Relaxed structures from a DFT study of these cases:
- B2H6 adsorbed on Si(110), with one H on each top Si atom
- the reaction Si-H* + B2H6 → Si-B2H5* + H2 on Si(110), with one H on each top Si atom
- the reaction B2H6 → B2H5* + H* (opening one of the surface's Si-Si bonds) on Si(110), with one H on each top Si atom

They can include metastable forms and reference structures, such as a clean host or a free molecule. Learned potentials proposed many of the starting structures, and made any amorphous part.

A slab (B2H30Si60), relaxed in r2SCAN+rVV10 with the first 24 atoms held:
92
Lattice="11.531 0 0 0 10.8715 0 0 0 27.5" pbc="T T F"
H 0 0.874 6
H 3.844 0.874 6
H 7.687 0.874 6
H 1.922 3.203 6
H 5.766 3.203 6
H 9.609 3.203 6
H 0 6.31 6
H 3.844 6.31 6
H 7.687 6.31 6
H 1.922 8.639 6
H 5.766 8.639 6
H 9.609 8.639 6
Si 0 0 7.214
Si 3.844 0 7.214
Si 7.687 0 7.214
Si 1.922 4.077 7.214
Si 5.766 4.077 7.214
Si 9.609 4.077 7.214
Si 0 5.436 7.214
Si 3.844 5.436 7.214
Si 7.687 5.436 7.214
Si 1.922 9.513 7.214
Si 5.766 9.513 7.214
Si 9.609 9.513 7.214
Si 0 1.361 9.127
Si 3.844 1.36 9.129
Si 7.687 1.36 9.129
Si 1.922 2.718 9.129
Si 5.765 2.718 9.129
Si 9.609 2.718 9.129
Si 0 6.795 9.129
Si 3.844 6.795 9.129
Si 7.687 6.795 9.129
Si 1.922 8.153 9.127
Si 5.765 8.154 9.129
Si 9.609 8.153 9.127
Si 0 0 11.043
Si 3.844 0.001 11.049
Si 7.687 0.001 11.049
Si 1.922 4.076 11.049
Si 5.765 4.076 11.049
Si 9.609 4.076 11.049
Si 0 5.435 11.048
Si 3.844 5.436 11.048
Si 7.687 5.436 11.049
Si 1.922 9.514 11.043
Si 5.765 9.514 11.049
Si 9.609 9.514 11.044
Si 0 1.357 12.963
Si 3.843 1.358 12.971
Si 7.687 1.358 12.971
Si 1.921 2.718 12.969
Si 5.765 2.718 12.97
Si 9.61 2.718 12.969
Si 0 6.796 12.966
Si 3.843 6.796 12.968
Si 7.687 6.796 12.968
Si 1.921 8.155 12.961
Si 5.765 8.155 12.969
Si 9.609 8.155 12.962
Si 1.921 4.086 14.88
Si 5.765 4.087 14.879
Si 9.61 4.086 14.88
Si 0 5.431 14.879
Si 3.842 5.429 14.879
Si 7.688 5.429 14.879
Si 1.923 9.52 14.872
Si 5.765 9.52 14.882
Si 9.608 9.521 14.872
Si 0 10.864 14.876
Si 3.844 10.863 14.884
Si 7.687 10.864 14.883
H 0 0.877 16.08
H 3.839 0.865 16.096
H 7.691 0.865 16.096
H 1.919 3.213 16.094
H 5.765 3.214 16.093
H 9.611 3.213 16.093
H 0 6.307 16.092
H 3.841 6.303 16.092
H 7.689 6.303 16.092
H 1.927 8.625 16.07
H 5.765 8.645 16.094
H 9.603 8.627 16.072
H 11.523 9.178 17.714
H 1.457 10.506 18.222
H 10.089 10.535 18.233
B 0.876 9.545 18.614
B 10.654 9.563 18.621
H 1.451 8.579 19
H 10.063 8.609 19.011
H 0.007 9.916 19.529

A slab (B2H30Si60), relaxed in r2SCAN+rVV10 with the first 24 atoms held:
92
Lattice="11.531 0 0 0 10.8715 0 0 0 27.5" pbc="T T F"
H 0 0.874 6
H 3.844 0.874 6
H 7.687 0.874 6
H 1.922 3.203 6
H 5.766 3.203 6
H 9.609 3.203 6
H 0 6.31 6
H 3.844 6.31 6
H 7.687 6.31 6
H 1.922 8.639 6
H 5.766 8.639 6
H 9.609 8.639 6
Si 0 0 7.214
Si 3.844 0 7.214
Si 7.687 0 7.214
Si 1.922 4.077 7.214
Si 5.766 4.077 7.214
Si 9.609 4.077 7.214
Si 0 5.436 7.214
Si 3.844 5.436 7.214
Si 7.687 5.436 7.214
Si 1.922 9.513 7.214
Si 5.766 9.513 7.214
Si 9.609 9.513 7.214
Si 0 1.36 9.127
Si 3.844 1.359 9.129
Si 7.687 1.359 9.127
Si 1.922 2.719 9.129
Si 5.766 2.718 9.129
Si 9.609 2.718 9.128
Si 0 6.795 9.129
Si 3.844 6.795 9.128
Si 7.687 6.795 9.129
Si 1.922 8.153 9.129
Si 5.765 8.153 9.128
Si 9.609 8.153 9.129
Si 3.844 -0.001 11.048
Si 1.922 4.078 11.048
Si 5.765 4.078 11.048
Si 9.609 4.079 11.046
Si 0 5.437 11.05
Si 3.844 5.437 11.048
Si 7.688 5.437 11.049
Si 1.922 9.511 11.048
Si 5.765 9.511 11.048
Si 9.609 9.511 11.049
Si 0 10.87 11.043
Si 7.687 10.87 11.044
Si 0 1.36 12.958
Si 3.844 1.358 12.968
Si 7.687 1.359 12.959
Si 1.923 2.718 12.967
Si 5.765 2.718 12.967
Si 9.609 2.717 12.963
Si -0.001 6.795 12.972
Si 3.844 6.792 12.97
Si 7.688 6.795 12.971
Si 1.922 8.153 12.97
Si 5.765 8.153 12.969
Si 9.609 8.157 12.974
Si 1.921 4.081 14.88
Si 5.766 4.082 14.88
Si 9.608 4.08 14.876
Si -0.001 5.423 14.881
Si 3.843 5.424 14.88
Si 7.688 5.424 14.88
Si 1.923 9.521 14.879
Si 5.764 9.52 14.879
Si 9.609 9.529 14.885
Si 0.005 10.867 14.868
Si 3.844 10.864 14.881
Si 7.682 10.866 14.869
H 0.021 0.888 16.067
H 3.845 0.867 16.094
H 7.666 0.885 16.07
H 1.92 3.205 16.092
H 5.769 3.206 16.092
H 9.607 3.203 16.087
H 3.843 6.298 16.093
H 7.691 6.297 16.094
H 11.528 6.295 16.096
H 1.916 8.651 16.095
H 5.772 8.65 16.095
H 9.61 8.659 16.1
H 9.622 0.985 17.671
H 8.13 2.148 18.424
H 11.036 2.259 18.393
B 8.748 1.155 18.637
B 10.5 1.222 18.62
H 11.118 0.229 18.834
H 8.213 0.117 18.862
H 9.625 1.396 19.587

A slab (B2H30Si60), relaxed in r2SCAN+rVV10 with the first 24 atoms held:
92
Lattice="11.531 0 0 0 10.8715 0 0 0 27.5" pbc="T T F"
H 0 0.874 6
H 3.844 0.874 6
H 7.687 0.874 6
H 1.922 3.203 6
H 5.766 3.203 6
H 9.609 3.203 6
H 0 6.31 6
H 3.844 6.31 6
H 7.687 6.31 6
H 1.922 8.639 6
H 5.766 8.639 6
H 9.609 8.639 6
Si 0 0 7.214
Si 3.844 0 7.214
Si 7.687 0 7.214
Si 1.922 4.077 7.214
Si 5.766 4.077 7.214
Si 9.609 4.077 7.214
Si 0 5.436 7.214
Si 3.844 5.436 7.214
Si 7.687 5.436 7.214
Si 1.922 9.513 7.214
Si 5.766 9.513 7.214
Si 9.609 9.513 7.214
Si 0 1.359 9.129
Si 3.844 1.36 9.128
Si 7.687 1.359 9.129
Si 1.922 2.717 9.128
Si 5.766 2.718 9.128
Si 9.609 2.718 9.129
Si 0 6.795 9.129
Si 3.844 6.796 9.128
Si 7.688 6.795 9.129
Si 1.922 8.154 9.128
Si 5.766 8.154 9.129
Si 9.609 8.154 9.129
Si 0 0 11.048
Si 3.843 0 11.046
Si 7.687 0 11.048
Si 1.922 4.078 11.046
Si 5.766 4.078 11.045
Si 9.609 4.077 11.048
Si -0.001 5.436 11.048
Si 3.844 5.436 11.046
Si 7.688 5.436 11.048
Si 1.922 9.512 11.048
Si 5.765 9.512 11.049
Si 9.609 9.513 11.048
Si 0 1.36 12.968
Si 3.844 1.361 12.963
Si 7.686 1.36 12.968
Si 1.922 2.719 12.965
Si 5.766 2.721 12.964
Si 9.609 2.719 12.968
Si -0.001 6.795 12.968
Si 3.844 6.791 12.968
Si 7.687 6.795 12.968
Si 1.922 8.151 12.967
Si 5.765 8.153 12.969
Si 9.609 8.155 12.969
Si 1.921 4.088 14.875
Si 5.767 4.084 14.877
Si 9.609 4.085 14.879
Si 3.846 5.428 14.883
Si 7.687 5.428 14.878
Si 11.529 5.429 14.88
Si 1.92 9.519 14.877
Si 5.766 9.521 14.88
Si 9.608 9.523 14.879
Si 0 10.864 14.878
Si 3.842 10.859 14.868
Si 7.686 10.866 14.88
H 0.005 0.866 16.092
H 3.84 0.864 16.079
H 7.684 0.869 16.093
H 1.909 3.203 16.082
H 5.777 3.199 16.081
H 9.609 3.211 16.092
H 0.001 6.302 16.092
H 3.843 6.313 16.086
H 7.686 6.302 16.092
H 1.924 8.648 16.092
H 5.762 8.649 16.094
H 9.608 8.649 16.092
H 3.561 2.449 17.786
H 4.107 4.386 18.09
H 5.428 1.797 18.272
B 3.535 3.477 18.602
B 4.33 1.92 18.711
H 2.437 3.596 19.042
H 3.755 1.015 19.222
H 4.312 2.954 19.525

A slab (B2H30Si60), relaxed in r2SCAN+rVV10 with the first 24 atoms held:
92
Lattice="11.531 0 0 0 10.8715 0 0 0 27.5" pbc="T T F"
H 0 0.874 6
H 3.844 0.874 6
H 7.687 0.874 6
H 1.922 3.203 6
H 5.766 3.203 6
H 9.609 3.203 6
H 0 6.31 6
H 3.844 6.31 6
H 7.687 6.31 6
H 1.922 8.639 6
H 5.766 8.639 6
H 9.609 8.639 6
Si 0 0 7.214
Si 3.844 0 7.214
Si 7.687 0 7.214
Si 1.922 4.077 7.214
Si 5.766 4.077 7.214
Si 9.609 4.077 7.214
Si 0 5.436 7.214
Si 3.844 5.436 7.214
Si 7.687 5.436 7.214
Si 1.922 9.513 7.214
Si 5.766 9.513 7.214
Si 9.609 9.513 7.214
Si 0 1.36 9.127
Si 3.844 1.359 9.129
Si 7.687 1.359 9.128
Si 1.922 2.719 9.129
Si 5.766 2.718 9.129
Si 9.609 2.718 9.128
Si 0 6.795 9.129
Si 3.844 6.795 9.128
Si 7.687 6.795 9.129
Si 1.922 8.153 9.128
Si 5.765 8.154 9.128
Si 9.609 8.153 9.129
Si 3.844 0 11.048
Si 1.922 4.079 11.048
Si 5.766 4.078 11.048
Si 9.609 4.079 11.046
Si 0 5.438 11.05
Si 3.844 5.437 11.048
Si 7.688 5.438 11.049
Si 1.922 9.511 11.048
Si 5.765 9.512 11.048
Si 9.609 9.512 11.05
Si 0 10.87 11.043
Si 7.687 10.87 11.045
Si 0.001 1.361 12.958
Si 3.844 1.359 12.968
Si 7.687 1.36 12.961
Si 1.923 2.719 12.967
Si 5.765 2.719 12.967
Si 9.609 2.718 12.963
Si -0.001 6.795 12.973
Si 3.844 6.793 12.97
Si 7.688 6.795 12.972
Si 1.922 8.153 12.969
Si 5.765 8.153 12.969
Si 9.61 8.157 12.974
Si 1.921 4.081 14.881
Si 5.766 4.082 14.881
Si 9.608 4.082 14.875
Si -0.001 5.424 14.882
Si 3.844 5.424 14.88
Si 7.688 5.425 14.881
Si 1.923 9.521 14.879
Si 5.764 9.521 14.879
Si 9.61 9.53 14.885
Si 0.005 10.867 14.867
Si 3.843 10.865 14.88
Si 7.683 10.867 14.872
H 0.024 0.889 16.066
H 3.842 0.867 16.093
H 7.671 0.883 16.075
H 1.92 3.205 16.093
H 5.767 3.206 16.092
H 9.606 3.203 16.085
H 3.843 6.299 16.093
H 7.691 6.297 16.095
H 11.528 6.294 16.098
H 5.769 8.649 16.093
H 1.916 8.652 16.095
H 9.611 8.663 16.104
H 9.673 1.048 17.692
H 11.103 2.313 18.4
H 8.198 2.214 18.472
B 10.566 1.277 18.627
B 8.816 1.218 18.673
H 11.183 0.281 18.829
H 8.279 0.182 18.901
H 9.707 1.451 19.61

A slab (B2H30Si60), relaxed in r2SCAN+rVV10 with the first 24 atoms held:
92
Lattice="11.531 0 0 0 10.8715 0 0 0 27.5" pbc="T T F"
H 0 0.874 6
H 3.844 0.874 6
H 7.687 0.874 6
H 1.922 3.203 6
H 5.766 3.203 6
H 9.609 3.203 6
H 0 6.31 6
H 3.844 6.31 6
H 7.687 6.31 6
H 1.922 8.639 6
H 5.766 8.639 6
H 9.609 8.639 6
Si 0 0 7.214
Si 3.844 0 7.214
Si 7.687 0 7.214
Si 1.922 4.077 7.214
Si 5.766 4.077 7.214
Si 9.609 4.077 7.214
Si 0 5.436 7.214
Si 3.844 5.436 7.214
Si 7.687 5.436 7.214
Si 1.922 9.513 7.214
Si 5.766 9.513 7.214
Si 9.609 9.513 7.214
Si 0 1.36 9.127
Si 3.844 1.359 9.129
Si 7.687 1.36 9.126
Si 1.922 2.718 9.129
Si 5.765 2.719 9.129
Si 9.609 2.718 9.129
Si 0 6.795 9.129
Si 3.844 6.795 9.128
Si 7.687 6.795 9.129
Si 1.922 8.154 9.129
Si 5.765 8.154 9.129
Si 9.609 8.153 9.129
Si 3.844 -0.001 11.048
Si 1.922 4.079 11.048
Si 5.765 4.079 11.048
Si 9.609 4.079 11.048
Si -0.001 5.438 11.049
Si 3.843 5.437 11.048
Si 7.688 5.438 11.05
Si 1.922 9.511 11.049
Si 5.765 9.512 11.049
Si 9.609 9.513 11.048
Si 0 10.87 11.042
Si 7.687 10.87 11.042
Si 0 1.36 12.957
Si 3.843 1.358 12.968
Si 7.687 1.36 12.957
Si 1.922 2.718 12.966
Si 5.765 2.718 12.967
Si 9.609 2.717 12.965
Si 3.843 6.794 12.969
Si 7.689 6.795 12.972
Si 11.529 6.795 12.971
Si 1.921 8.154 12.97
Si 5.766 8.154 12.97
Si 9.609 8.159 12.972
Si 1.921 4.083 14.879
Si 5.766 4.083 14.879
Si 9.609 4.08 14.88
Si 3.843 5.425 14.879
Si 7.688 5.425 14.881
Si 11.529 5.425 14.881
Si 1.922 9.522 14.881
Si 5.765 9.522 14.881
Si 9.609 9.53 14.884
Si 0.004 10.868 14.868
Si 3.844 10.865 14.881
Si 7.683 10.868 14.867
H 0.018 0.896 16.063
H 3.844 0.869 16.093
H 7.668 0.897 16.062
H 1.92 3.208 16.091
H 5.766 3.208 16.092
H 9.609 3.202 16.091
H 3.844 6.299 16.091
H 7.69 6.298 16.095
H 11.528 6.298 16.094
H 1.916 8.65 16.095
H 5.772 8.65 16.096
H 9.609 8.658 16.098
H 9.609 0.548 17.642
H 8.169 10.211 18.441
H 11.059 10.242 18.468
B 8.725 0.379 18.599
B 10.478 0.398 18.616
H 8.126 1.395 18.745
H 11.051 1.427 18.771
H 9.594 0.259 19.58

A slab (B2H30Si60), relaxed in r2SCAN+rVV10 with the first 24 atoms held:
92
Lattice="11.531 0 0 0 10.8715 0 0 0 27.5" pbc="T T F"
H 0 0.874 6
H 3.844 0.874 6
H 7.687 0.874 6
H 1.922 3.203 6
H 5.766 3.203 6
H 9.609 3.203 6
H 0 6.31 6
H 3.844 6.31 6
H 7.687 6.31 6
H 1.922 8.639 6
H 5.766 8.639 6
H 9.609 8.639 6
Si 0 0 7.214
Si 3.844 0 7.214
Si 7.687 0 7.214
Si 1.922 4.077 7.214
Si 5.766 4.077 7.214
Si 9.609 4.077 7.214
Si 0 5.436 7.214
Si 3.844 5.436 7.214
Si 7.687 5.436 7.214
Si 1.922 9.513 7.214
Si 5.766 9.513 7.214
Si 9.609 9.513 7.214
Si 0 1.359 9.129
Si 3.844 1.36 9.127
Si 7.688 1.36 9.129
Si 1.921 2.718 9.129
Si 5.766 2.718 9.129
Si 9.609 2.718 9.129
Si 0 6.794 9.129
Si 3.844 6.795 9.129
Si 7.688 6.794 9.129
Si 1.922 8.153 9.127
Si 5.766 8.153 9.127
Si 9.609 8.154 9.129
Si 0 0.001 11.05
Si 3.844 0 11.045
Si 7.688 0.001 11.048
Si 1.922 4.076 11.05
Si 5.766 4.076 11.049
Si 9.609 4.076 11.049
Si 0 5.435 11.049
Si 3.844 5.435 11.048
Si 7.688 5.435 11.049
Si 1.922 9.514 11.044
Si 5.766 9.514 11.042
Si 9.609 9.513 11.049
Si 0 1.357 12.973
Si 3.844 1.355 12.967
Si 7.687 1.358 12.97
Si 1.923 2.717 12.971
Si 5.765 2.718 12.97
Si 9.609 2.718 12.971
Si 0 6.795 12.968
Si 3.844 6.796 12.966
Si 7.687 6.795 12.967
Si 1.922 8.154 12.961
Si 5.766 8.155 12.959
Si 9.609 8.155 12.969
Si 1.923 4.087 14.88
Si 5.765 4.087 14.88
Si 9.609 4.088 14.88
Si 0.001 5.429 14.88
Si 3.844 5.432 14.879
Si 7.686 5.43 14.88
Si 1.92 9.518 14.872
Si 5.768 9.519 14.871
Si 9.608 9.52 14.883
Si 0 10.861 14.885
Si 3.844 10.861 14.879
Si 7.687 10.864 14.883
H 0.006 0.861 16.1
H 3.844 0.87 16.086
H 7.684 0.869 16.093
H 1.925 3.214 16.094
H 5.763 3.213 16.094
H 9.608 3.214 16.093
H 0.002 6.303 16.093
H 3.843 6.308 16.091
H 7.685 6.304 16.092
H 1.916 8.623 16.071
H 5.778 8.618 16.064
H 9.604 8.644 16.094
H 3.873 9.118 17.698
H 5.307 10.494 18.174
H 2.423 10.428 18.296
B 3.027 9.463 18.642
B 4.779 9.505 18.57
H 5.406 8.554 18.91
H 2.477 8.484 19.032
H 3.933 9.815 19.527

A slab (B2H28Si60), relaxed in r2SCAN+rVV10 with the first 24 atoms held:
90
Lattice="11.531 0 0 0 10.8715 0 0 0 27.5" pbc="T T F"
H 0 0.874 6
H 3.844 0.874 6
H 7.687 0.874 6
H 1.922 3.203 6
H 5.766 3.203 6
H 9.609 3.203 6
H 0 6.31 6
H 3.844 6.31 6
H 7.687 6.31 6
H 1.922 8.639 6
H 5.766 8.639 6
H 9.609 8.639 6
Si 0 0 7.214
Si 3.844 0 7.214
Si 7.687 0 7.214
Si 1.922 4.077 7.214
Si 5.766 4.077 7.214
Si 9.609 4.077 7.214
Si 0 5.436 7.214
Si 3.844 5.436 7.214
Si 7.687 5.436 7.214
Si 1.922 9.513 7.214
Si 5.766 9.513 7.214
Si 9.609 9.513 7.214
Si 0 1.359 9.128
Si 3.846 1.358 9.127
Si 7.686 1.357 9.129
Si 1.923 2.718 9.129
Si 5.766 2.719 9.128
Si 9.608 2.718 9.128
Si -0.001 6.798 9.126
Si 3.846 6.796 9.128
Si 7.686 6.796 9.129
Si 1.923 8.152 9.126
Si 5.766 8.157 9.139
Si 9.608 8.154 9.127
Si 1.92 4.085 11.043
Si 5.766 4.083 11.044
Si 9.609 4.083 11.043
Si 3.845 5.441 11.049
Si 11.53 5.442 11.045
Si 1.925 9.508 11.044
Si 9.608 9.509 11.048
Si 0.002 10.863 11.042
Si 3.846 10.867 11.043
Si 7.686 10.867 11.046
Si 7.686 5.442 11.051
Si 5.766 9.504 11.074
Si 3.837 1.368 12.946
Si 9.618 2.709 12.949
Si 0.003 1.35 12.957
Si 7.689 1.365 12.954
Si 1.916 2.72 12.954
Si 5.764 2.718 12.956
Si 0.002 6.796 12.969
Si 3.846 6.797 12.975
Si 7.689 6.791 12.981
Si 1.923 8.156 12.969
Si 5.768 8.156 13.018
Si 9.609 8.153 12.972
Si 3.837 0.021 14.857
Si 7.676 0.004 14.861
Si 1.919 4.072 14.872
Si 5.772 4.072 14.875
Si 9.627 4.056 14.863
Si 0.002 5.42 14.873
Si 3.844 5.407 14.869
Si 7.709 5.393 14.87
Si 1.924 9.534 14.872
Si 5.747 9.537 14.939
Si 9.598 9.528 14.877
Si 11.525 10.864 14.875
H 3.817 0.914 16.057
H 7.692 0.878 16.076
H 11.527 0.873 16.084
H 1.918 3.197 16.084
H 5.764 3.194 16.085
H 9.631 3.182 16.076
H 7.745 6.235 16.099
H 3.831 6.268 16.093
H 11.525 6.286 16.092
H 1.931 8.653 16.081
H 9.594 8.656 16.092
B 5.845 8.648 16.755
H 6.74 7.913 17.022
H 4.707 8.095 17.102
H 5.82 9.615 17.647
H 3.813 9.72 17.915
B 4.738 8.989 18.075
H 4.951 8.46 19.116
